Relaxed crystal structures

Gd3CuSiS7 (P63), relaxed in r2SCAN:
{"group": "P6_3", "cell": {"a": 9.978, "c": 5.718}, "sites": [["Gd", "6c", 0.1269, 0.3571, 0], ["Cu", "2a", 0, 0, 0.464], ["Si", "2b", "1/3", "2/3", 0.5887], ["S", "2b", "1/3", "2/3", 0.2216], ["S", "6c", 0.091, 0.2543, 0.4774], ["S", "6c", 0.1089, 0.5853, 0.7349]]}

Gd2S3 (Pnma), relaxed in r2SCAN:
{"group": "Pnma", "cell": {"a": 7.376, "b": 3.939, "c": 15.314}, "sites": [["Gd", "4c", 0.7657, 0.25, 0.5428], ["Gd", "4c", 0.1409, 0.25, 0.2049], ["S", "4c", 0.0108, 0.25, 0.3922], ["S", "4c", 0.3755, 0.25, 0.5677], ["S", "4c", 0.6506, 0.25, 0.7188]]}

Gd2S3 (Pnma), relaxed in HSE06:
{"group": "Pnma", "cell": {"a": 7.362, "b": 3.939, "c": 15.297}, "sites": [["Gd", "4c", 0.7662, 0.25, 0.543], ["Gd", "4c", 0.1416, 0.25, 0.2047], ["S", "4c", 0.0103, 0.25, 0.392], ["S", "4c", 0.3758, 0.25, 0.5676], ["S", "4c", 0.65, 0.25, 0.7187]]}

Gd2S3 (I-42d), relaxed in r2SCAN:
{"group": "I-42d", "cell": {"a": 8.416, "c": 25.147}, "sites": [["Gd", "8c", 0, 0, 0.3356], ["Gd", "8d", 0.8811, 0.25, 0.125], ["Gd", "16e", 0.8593, 0.2603, 0.4616], ["S", "16e", 0.0703, 0.816, 0.8936], ["S", "16e", 0.0787, 0.8264, 0.2328], ["S", "16e", 0.066, 0.8194, 0.5657]]}

Gd2S3 (Pnma), relaxed in r2SCAN:
{"group": "Pnma", "cell": {"a": 10.745, "b": 3.923, "c": 10.568}, "sites": [["Gd", "4c", 0.9907, 0.25, 0.3136], ["Gd", "4c", 0.3087, 0.25, 0.5051], ["S", "4c", 0.0466, 0.25, 0.8728], ["S", "4c", 0.8805, 0.25, 0.5556], ["S", "4c", 0.2276, 0.25, 0.1965]]}

Gd6SiS7 (R3), relaxed in r2SCAN:
{"group": "R3", "cell": {"a": 11.934, "c": 7.349}, "sites": [["Gd", "9b", 0.8353, 0.0416, 0.4167], ["Gd", "9b", 0.1686, 0.4614, 0.5909], ["Si", "3a", 0, 0, 0.1587], ["S", "3a", 0, 0, 0.6482], ["S", "9b", 0.8821, 0.2605, 0.6231], ["S", "9b", 0.3812, 0.2615, 0.1227]]}

GdS (Fm-3m), relaxed in r2SCAN:
{"group": "Fm-3m", "cell": {"a": 5.59}, "sites": [["Gd", "4a", 0, 0, 0], ["S", "4b", 0.5, 0.5, 0.5]]}

Gd2SiS (I41/amd), relaxed in r2SCAN:
{"group": "I4_1/amd", "origin": 1, "cell": {"a": 5.76, "c": 11.567}, "sites": [["Gd", "8e", 0, 0, 0.2508], ["Si", "4a", 0, 0, 0], ["S", "4b", 0, 0, 0.5]]}

Gd11CuSiS15 (P1), relaxed in r2SCAN:
{"group": "P1", "cell": {"a": 8.46, "b": 8.417, "c": 8.471, "alpha": 89.51, "beta": 89.21, "gamma": 89.7}, "sites": [["Cu", "1a", 0.3, 0.06, 0.385], ["Gd", "1a", 0.1211, 0.0044, 0.7381], ["Gd", "1a", 0.2606, 0.3669, -0.0052], ["Gd", "1a", 0.7327, 0.1199, -0.0039], ["Gd", "1a", 0.0164, 0.2525, 0.3544], ["Gd", "1a", 0.0215, 0.7515, 0.1158], ["Gd", "1a", 0.8792, 0.4989, 0.7378], ["Gd", "1a", 0.6322, 0.4967, 0.2369], ["Gd", "1a", 0.7446, 0.8779, 0.4784], ["Gd", "1a", 0.2628, 0.6196, 0.4827], ["Gd", "1a", 0.4979, 0.7554, 0.8755], ["Gd", "1a", 0.5024, 0.2467, 0.6068], ["Si", "1a", 0.3426, 0.3179, 0.3082], ["S", "1a", 0.0506, 0.0708, 0.0451], ["S", "1a", 0.4338, 0.9178, 0.5645], ["S", "1a", 0.9398, 0.5718, 0.4194], ["S", "1a", 0.5812, 0.4316, 0.9154], ["S", "1a", 0.1825, 0.6833, 0.8087], ["S", "1a", 0.8216, 0.1791, 0.6746], ["S", "1a", 0.7004, 0.8148, 0.1614], ["S", "1a", 0.5834, 0.5706, 0.5614], ["S", "1a", 0.9371, 0.4369, 0.0556], ["S", "1a", 0.4227, 0.0738, 0.906], ["S", "1a", 0.0658, 0.9246, 0.4196], ["S", "1a", 0.8174, 0.8186, 0.7989], ["S", "1a", 0.7, 0.1836, 0.3147], ["S", "1a", 0.3348, 0.6684, 0.1634], ["S", "1a", 0.1789, 0.3246, 0.6692]]}

Gd2S3 (Pnma), relaxed in HSE06:
{"group": "Pnma", "cell": {"a": 10.737, "b": 3.924, "c": 10.554}, "sites": [["Gd", "4c", 0.9909, 0.25, 0.3134], ["Gd", "4c", 0.3085, 0.25, 0.5055], ["S", "4c", 0.0463, 0.25, 0.873], ["S", "4c", 0.8805, 0.25, 0.555], ["S", "4c", 0.2278, 0.25, 0.1967]]}
